Relaxed crystal structures

LaGaSe2 (Pm), relaxed in r2SCAN+rVV10:
{"group": "Pm", "cell": {"a": 4.212, "b": 4.24, "c": 5.866, "beta": 110.11}, "sites": [["La", "1a", 0, 0, 0], ["Ga", "1b", 0.3267, 0.5, 0.4151], ["Se", "1a", 0.7149, 0, 0.4231], ["Se", "1b", 0.4369, 0.5, 0.8574]]}

TlScO2 (Pmmn), relaxed in r2SCAN+rVV10:
{"group": "Pmmn", "origin": 2, "cell": {"a": 3.226, "b": 4.041, "c": 9.921}, "sites": [["Tl", "2a", 0.25, 0.25, 0.1376], ["Sc", "2a", 0.25, 0.25, 0.5957], ["O", "2b", 0.25, 0.75, 0.2703], ["O", "2b", 0.25, 0.75, 0.5534]]}
